Relaxed surfaces of Sr3WO6 (R-3)

Miller indices refer to the conventional cell with roughly a = 9.9 Å, c = 11.6 Å. A slab's termination, or an adsorbate's site, needn't be the most stable one. Unless it was free, the lattice is the bulk crystal's, which may come from another functional.

A (11-20) slab (36 O, 18 Sr and 6 W atoms), relaxed in r2SCAN with the first 26 atoms held:
60
Lattice="6.8436 0 0 -0.4262 9.517 0 0 0 30.0867" pbc="T T F"
Sr 6.051 8.003 11.936
O 0.177 3.129 11.972
O 3.462 7.916 12.001
Sr 2.728 5.629 12.53
O 3.836 1.008 12.614
O 0.24 5.82 12.559
Sr 1.607 1.77 13.469
Sr 5.023 2.988 13.459
O 2.795 3.751 14.314
O 5.965 8.456 14.369
Sr 3.476 8.646 14.398
O 2.743 6.359 14.927
O 6.453 1.63 14.957
Sr 0.154 6.272 14.992
O 1.838 0.127 15.334
O 5.05 4.803 15.309
W 0 0 15.921
W 3.209 4.758 15.921
O 1.367 4.714 16.534
O 4.58 9.39 16.508
Sr 6.264 3.245 16.85
O 3.675 3.158 16.915
O -0.036 7.887 16.886
Sr 2.941 0.871 17.444
O 0.453 1.061 17.473
O 3.622 5.766 17.528
O 3.441 5.72 8.035
Sr 1.365 6.397 8.635
Sr 4.524 7.572 8.79
Sr 3.783 3.828 9.419
O 6.248 3.712 9.455
O 2.41 8.384 9.542
O 2.912 1.571 10.001
O 6.221 6.406 10.044
Sr 0.407 1.578 10.092
O 5.223 0.052 10.301
O 1.631 4.855 10.437
W 3.369 0.033 10.99
W 6.623 4.741 11.006
O 4.783 4.6 11.56
O 1.532 0.027 11.656
Sr 4.882 7.682 18.326
Sr 1.296 6.354 18.385
O 2.584 8.356 19.116
O 6.189 3.86 19.296
Sr 3.704 3.926 19.378
O 2.953 1.539 19.903
O 6.294 6.605 19.917
Sr 0.324 1.665 20.078
O 5.165 0.124 20.29
O 1.662 4.972 20.34
W 2.865 9.324 20.609
W 6.559 4.84 21.002
O 1.164 9.373 21.347
O 4.722 4.966 21.379
O 0.066 3.284 21.826
Sr 5.985 8.012 21.797
O 3.446 8.149 21.949
Sr 2.643 5.866 22.278
O 0.258 5.97 22.422

A (21-34) slab (60 O, 30 Sr and 10 W atoms), relaxed in r2SCAN:
100
Lattice="6.8436 0 0 0.4262 21.8386 0 0 0 25.006" pbc="T T F"
Sr 0.227 6.891 7.796
O 6.105 12.946 7.764
Sr 4.795 2.924 7.877
O 1.852 21.473 7.923
O 2.419 7.261 8.048
O 4.712 10.818 8.024
Sr 3.58 13.054 8.119
O 6.965 9.486 8.197
O 2.657 2.025 8.305
O 6.527 4.592 8.338
O 6.752 17.593 8.253
O 4.779 0.614 8.354
Sr 2.676 9.527 8.384
W 6.464 11.285 8.483
O 1.492 11.734 8.503
O 3.776 15.353 8.517
Sr 6.383 15.391 8.569
Sr 1.712 18.935 8.568
W 2.96 0.175 8.743
O 3.912 20.247 8.933
Sr 6.647 0.28 9.835
Sr 5.239 18.439 9.807
O 4.395 4.241 9.916
O 5.843 6.605 9.926
Sr 3.325 6.487 10.055
O 1.456 14.943 10.079
O 2.915 17.39 10.079
W 6.257 4.701 10.208
O 6.279 11.355 10.285
W 3.301 15.555 10.328
O 6.657 2.828 10.433
O 2.412 0.474 10.456
O 3.692 13.56 10.521
Sr 2.336 2.983 10.558
O 1.249 5.175 10.587
O 3.448 9.031 10.628
O 5.137 15.931 10.737
O 7.198 19.801 10.653
Sr 5.971 8.85 10.756
Sr 1.502 12.643 11.014
O 4.836 19.552 12.043
O 5.751 0.064 12.126
O 5.914 4.882 12.124
Sr 4.849 12.16 12.132
O 1.124 8.653 12.166
O 2.795 15.777 12.216
Sr 7.094 15.775 12.2
Sr 2.686 18.355 12.349
O 2.639 11.015 12.42
W 2.996 9.121 12.503
W 6.631 20.04 12.503
O 3.352 7.227 12.586
Sr 3.731 21.726 12.657
O 3.196 2.465 12.79
Sr 5.741 2.467 12.806
O 4.867 9.589 12.84
Sr 1.142 6.082 12.874
O 6.921 13.36 12.882
O 7.084 18.178 12.88
O 1.581 20.529 12.963
Sr 4.489 5.599 13.992
Sr 6.864 9.392 14.249
O 0.854 2.311 14.269
O 2.544 9.211 14.378
O 4.742 13.067 14.418
Sr 3.655 15.259 14.448
O 6.063 20.28 14.353
O 2.3 4.682 14.485
O 6.177 15.414 14.573
O 3.58 17.768 14.55
W 2.69 2.687 14.678
O 6.556 6.887 14.721
W 6.578 13.541 14.798
O 3.077 0.852 14.927
O 4.535 3.299 14.927
Sr 2.666 11.755 14.951
O 6.992 11.637 15.08
O 1.597 14.001 15.09
Sr 6.188 17.962 15.171
Sr 1.179 21.642 15.199
O 2.505 19.834 16.073
W 3.032 18.067 16.262
Sr 6.452 2.851 16.437
Sr 4.705 21.145 16.438
O 2.215 2.889 16.489
O 4.499 6.508 16.503
W 6.371 6.957 16.523
Sr 3.315 8.716 16.622
O 6.308 13.65 16.668
O 3.335 16.217 16.701
O 1.213 17.628 16.652
O 6.083 0.649 16.753
O 5.87 8.756 16.809
Sr 2.411 5.188 16.887
O 1.279 7.424 16.982
O 3.572 10.981 16.958
Sr 1.196 15.318 17.129
O 4.565 18.608 17.083
O 6.73 5.296 17.242
Sr 5.765 11.351 17.21

A (01-12) slab (36 O, 18 Sr and 6 W atoms), relaxed in r2SCAN:
60
Lattice="6.8436 0 0 0 9.8279 0 0 0 28.4571" pbc="T T F"
O 6.696 9.072 7.817
O 3.598 3.982 7.881
Sr 6.074 3.934 8.061
Sr 5.059 7.412 8.212
O 5.847 1.734 8.516
O 2.826 6.566 8.526
Sr 3.411 1.667 8.641
O 1.214 4.363 9.337
O 4.478 9.385 9.329
W 6.413 0.152 9.372
W 3.048 4.948 9.434
O 1.392 0.674 9.584
O 5.008 5.431 9.588
Sr 2.434 8.362 10.309
O 6.747 8.259 10.369
O 3.396 3.292 10.474
O 6.068 0.985 11.143
Sr 0.042 5.856 11.068
O 2.585 5.918 11.067
Sr 1.189 2.463 11.311
Sr 4.605 2.461 12.453
O 6.591 3.956 12.598
O 3.223 8.848 12.608
Sr 5.827 8.926 12.66
O 2.379 1.624 13.242
O 5.76 6.474 13.177
Sr 3.28 6.447 13.349
O 4.366 4.331 14.117
W 2.783 0 14.229
W 6.204 4.914 14.229
O 0.938 9.235 14.177
O 4.627 0.593 14.28
O 1.199 5.497 14.34
Sr 2.285 3.381 15.108
O 3.186 8.204 15.215
O 6.648 3.353 15.28
Sr 6.581 0.902 15.797
O 2.342 0.98 15.849
O 5.818 5.872 15.859
Sr 0.96 7.367 16.004
Sr 4.376 7.365 17.146
O 6.341 8.843 17.314
O 2.98 3.91 17.391
Sr 5.523 3.972 17.389
O 2.169 6.536 17.983
Sr 3.131 1.466 18.148
O 5.662 1.568 18.088
O 0.557 4.397 18.869
O 4.173 9.154 18.873
W 2.517 4.88 19.023
O 1.088 0.442 19.128
O 4.351 5.465 19.12
W 5.996 9.676 19.085
Sr 2.154 8.161 19.816
O 2.739 3.262 19.931
O 6.561 8.094 19.941
Sr 0.506 2.416 20.245
Sr 6.335 5.893 20.396
O 5.713 0.756 20.64
O 1.967 5.846 20.576

A (11-20) slab (36 O, 18 Sr and 6 W atoms), relaxed in r2SCAN:
60
Lattice="6.8436 0 0 -0.4262 9.517 0 0 0 30.1313" pbc="T T F"
O 2.944 6.075 8.546
O 5.988 8.776 8.648
Sr 3.632 8.483 8.807
Sr 2.016 2.71 9.043
O 6.57 2.011 9.122
O 1.953 0.325 9.332
Sr 0.589 6.937 9.34
O 3.902 3.691 10.02
W 6.801 0.421 10.06
O 5.251 6.018 10.145
W 3.46 5.481 10.252
O 1.478 4.873 10.448
O 5.07 0.293 10.743
O 2.84 7.362 10.767
Sr 6.188 3.67 10.985
O 0.097 8.428 11.257
O 0.72 1.59 11.464
Sr 2.719 0.159 11.695
O 3.617 5.374 12.165
Sr 4.845 7.646 12.485
Sr 1.415 6.425 12.639
O 6.14 3.731 13.492
O 2.623 8.181 13.736
O 2.87 1.356 13.798
Sr 3.667 3.609 13.781
Sr 0.339 1.51 14.02
O 6.291 6.419 14.137
O 5.256 0.004 14.407
O 1.626 4.81 14.487
W 3.422 0 15.066
W -0.213 4.758 15.066
O 4.791 4.707 15.644
O 1.162 9.513 15.724
O 0.127 3.098 15.994
Sr 6.078 8.007 16.111
O 3.548 8.161 16.334
O 3.795 1.336 16.396
Sr 2.751 5.908 16.351
O 0.277 5.786 16.639
Sr 5.003 3.092 17.492
Sr 1.573 1.871 17.647
O 2.801 4.143 17.967
Sr 3.699 9.358 18.437
O 5.697 7.927 18.667
O 6.32 1.089 18.874
Sr 0.229 5.847 19.146
O 3.578 2.155 19.364
O 1.348 9.224 19.388
O 4.939 4.644 19.683
W 2.958 4.036 19.879
O 1.166 3.499 19.987
O 2.516 5.826 20.111
W -0.383 9.096 20.072
Sr 5.829 2.58 20.791
O 4.464 9.192 20.799
O -0.153 7.506 21.01
Sr 4.402 6.807 21.089
Sr 2.786 1.034 21.325
O 0.429 0.741 21.484
O 3.473 3.442 21.585

A (11-20) slab (60 O, 30 Sr and 10 W atoms), relaxed in r2SCAN with the first 40 atoms held:
100
Lattice="6.8436 0 0 -0.4262 9.517 0 0 0 39.9146" pbc="T T F"
O 1.838 0.127 15.334
O 5.05 4.803 15.309
W 0 0 15.921
W 3.209 4.758 15.921
O 1.367 4.714 16.534
O 4.58 9.39 16.508
Sr 6.264 3.245 16.85
O 3.675 3.158 16.915
O -0.036 7.887 16.886
Sr 2.941 0.871 17.444
O 0.453 1.061 17.473
O 3.622 5.766 17.528
Sr 1.394 6.529 18.383
Sr 4.81 7.747 18.373
O 2.582 8.509 19.228
O 6.178 3.697 19.283
Sr 3.689 3.888 19.312
O 2.956 1.601 19.841
Sr 0.367 1.514 19.906
O 6.24 6.388 19.871
O 5.263 0.045 20.223
O 1.625 4.886 20.248
W 3.422 0 20.835
W -0.213 4.758 20.835
O 4.793 4.631 21.422
O 1.154 9.472 21.448
O 0.177 3.129 21.799
O 3.462 7.916 21.829
Sr 6.051 8.003 21.764
O 3.836 1.008 22.442
Sr 2.728 5.629 22.358
O 0.24 5.82 22.387
Sr 1.607 1.77 23.297
Sr 5.023 2.988 23.287
O 2.795 3.751 24.142
O 5.965 8.456 24.197
Sr 3.476 8.646 24.226
O 6.453 1.63 24.785
Sr 0.154 6.272 24.82
O 2.743 6.359 24.755
O 3.436 5.689 8.046
Sr 1.355 6.348 8.644
Sr 4.52 7.538 8.813
Sr 3.792 3.799 9.419
O 6.255 3.712 9.455
O 2.401 8.341 9.564
O 2.912 1.543 9.949
Sr 0.41 1.576 10.08
O 6.223 6.386 10.067
O 5.225 0.06 10.266
O 1.632 4.814 10.462
W 3.375 0.033 10.967
W 6.618 4.717 11.028
O 4.777 4.572 11.567
O 1.546 0.035 11.654
Sr 6.07 8.039 11.936
O 0.146 3.077 11.98
O 3.527 7.932 11.986
Sr 2.747 5.653 12.503
O 3.83 1.006 12.584
O 0.234 5.807 12.561
Sr 1.607 1.779 13.497
Sr 5.002 2.97 13.474
O 2.794 3.757 14.312
O 5.97 8.457 14.369
Sr 3.481 8.643 14.38
O 2.745 6.359 14.925
O 6.448 1.631 14.96
Sr 0.157 6.271 14.99
O 1.837 0.151 25.163
O 5.045 4.797 25.156
W 6.837 0.009 25.756
W 3.202 4.761 25.752
O 1.347 4.667 26.324
O 4.57 9.407 26.334
Sr 6.231 3.232 26.729
O -0.032 7.88 26.682
O 3.669 3.172 26.781
Sr 2.913 0.942 27.198
O 0.436 1.044 27.337
O 3.578 5.763 27.357
Sr 4.861 7.691 28.133
Sr 1.269 6.346 28.202
O 2.562 8.371 28.897
O 6.169 3.864 29.138
Sr 3.681 3.933 29.228
O 2.929 1.553 29.71
O 6.263 6.603 29.732
Sr 0.311 1.669 29.917
O 5.144 0.129 30.082
O 1.64 4.987 30.173
W 2.842 9.333 30.391
W 6.539 4.851 30.84
O 1.142 9.367 31.139
O 4.705 4.975 31.224
Sr 5.957 8.024 31.602
O 0.052 3.296 31.664
O 3.424 8.161 31.738
Sr 2.622 5.895 32.106
O 0.238 5.992 32.249

A (21-34) slab (96 O, 48 Sr and 16 W atoms), relaxed in r2SCAN with the first 58 atoms held:
160
Lattice="6.8436 0 0 0.4262 21.8386 0 0 0 31.4303" pbc="T T F"
Sr 2.728 18.29 12.623
O 3.409 7.236 12.71
O 3.248 2.427 12.77
O 4.837 9.653 12.81
O 6.808 13.386 12.757
O 7.083 18.181 12.782
Sr 5.838 2.448 12.877
O 1.625 20.513 12.873
Sr 1.181 6.134 13.023
Sr 4.597 5.612 14.124
O 0.941 2.093 14.337
Sr 6.784 9.297 14.27
O 4.58 13.071 14.274
O 2.369 4.51 14.438
O 2.53 9.318 14.377
O 5.965 15.403 14.365
O 6.24 20.198 14.39
Sr 3.476 15.294 14.524
W 2.783 2.625 14.644
W 6.417 13.544 14.644
Sr 2.515 11.794 14.764
O 3.196 0.739 14.851
O 6.595 6.89 14.899
O 6.87 11.685 14.923
O 3.462 17.769 14.912
O 4.624 3.156 14.952
O 1.412 14.017 15.015
Sr 6.051 17.79 15.019
Sr 1.394 21.476 15.165
Sr 4.81 20.954 16.266
Sr 6.571 2.801 16.412
O 4.366 6.574 16.415
O 2.317 2.822 16.519
O 5.751 8.906 16.507
O 6.027 13.702 16.532
O 1.154 17.435 16.479
O 2.582 19.852 16.579
Sr 3.263 8.797 16.666
W 6.204 7.047 16.786
W 2.996 17.967 16.786
Sr 2.302 5.297 16.906
O 6.382 0.393 17.04
O 3.409 16.081 16.993
O 6.657 5.188 17.065
O 3.248 11.273 17.053
O 4.837 18.498 17.093
O 1.199 7.52 17.156
Sr 5.838 11.294 17.16
Sr 1.181 14.979 17.306
Sr 4.597 14.458 18.407
O 4.153 0.078 18.557
O 5.538 2.41 18.648
O 0.941 10.938 18.62
Sr 6.784 18.143 18.553
O 5.814 7.205 18.673
O 2.369 13.355 18.721
O 2.53 18.164 18.66
Sr 3.05 2.301 18.807
Sr 0.223 6.89 7.841
O 6.066 12.987 7.764
O 1.861 21.519 7.848
Sr 4.796 3.006 7.913
O 4.677 10.85 7.953
O 2.412 7.272 8.095
Sr 3.541 13.108 8.066
O 6.931 9.494 8.186
O 4.735 0.665 8.318
O 2.642 2.119 8.31
O 6.693 17.666 8.29
O 6.562 4.604 8.421
Sr 2.662 9.541 8.4
W 6.425 11.299 8.438
O 1.455 11.751 8.442
O 3.693 15.432 8.496
Sr 6.318 15.454 8.531
W 2.912 0.261 8.719
Sr 1.665 18.978 8.663
O 3.859 20.358 9.1
Sr 6.598 0.341 9.823
Sr 5.16 18.474 9.852
O 4.402 4.279 9.977
O 5.831 6.621 9.982
O 1.396 14.992 10.04
Sr 3.311 6.513 10.119
O 6.244 11.355 10.237
O 2.847 17.436 10.186
W 6.262 4.737 10.296
W 3.241 15.595 10.318
O 2.281 0.591 10.408
O 3.628 13.592 10.447
O 6.656 2.85 10.495
Sr 2.332 3.054 10.572
O 3.451 8.997 10.64
O 7.103 19.868 10.616
O 1.246 5.227 10.678
O 5.081 15.967 10.691
Sr 5.992 8.866 10.772
Sr 1.444 12.675 10.94
Sr 4.766 12.158 12.027
Sr 7.043 15.792 12.111
O 5.745 0.061 12.153
O 5.953 4.876 12.212
O 1.144 8.582 12.177
O 2.761 15.728 12.232
O 4.826 19.536 12.16
O 2.566 11.01 12.334
W 2.993 9.116 12.514
W 6.646 20.038 12.478
Sr 3.718 21.749 12.485
W 2.785 11.476 18.916
Sr 2.487 20.681 18.945
W 5.976 0.553 18.952
O 3.212 9.581 19.096
O 3.017 4.863 19.198
O 6.669 15.716 19.218
O 0.953 1.055 19.27
Sr 5.579 4.799 19.319
O 4.634 12.009 19.253
O 6.877 20.53 19.277
Sr 1.012 8.433 19.403
Sr 4.334 7.916 20.49
O 0.697 4.625 20.739
Sr 6.63 11.725 20.659
O 5.519 0.723 20.815
O 2.327 11.594 20.79
O 4.533 15.365 20.752
Sr 3.447 17.537 20.858
O 5.966 17.741 20.935
O 2.151 6.999 20.983
O 3.497 20 21.022
W 2.537 4.997 21.112
W 6.36 15.854 21.134
O 2.931 3.155 21.244
O 6.378 9.236 21.194
Sr 2.467 14.079 21.311
O 4.382 5.599 21.39
O 6.791 13.97 21.448
O 1.376 16.312 21.454
Sr 0.619 2.118 21.578
Sr 6.024 20.25 21.607
O 1.92 0.233 22.33
W 2.867 20.33 22.712
Sr 4.113 1.613 22.768
Sr 6.304 5.137 22.899
O 2.086 5.159 22.934
O 4.323 8.84 22.988
W 6.197 9.292 22.992
Sr 3.116 11.05 23.03
O 6.06 15.987 23.009
O 5.929 2.925 23.14
O 3.136 18.472 23.12
O 1.044 19.926 23.113
O 5.69 11.098 23.245
O 3.366 13.319 23.335
Sr 2.238 7.483 23.364
O 1.101 9.741 23.477
Sr 0.982 17.585 23.517
Sr 5.555 13.701 23.59
O 4.343 20.911 23.582
O 6.556 7.604 23.667
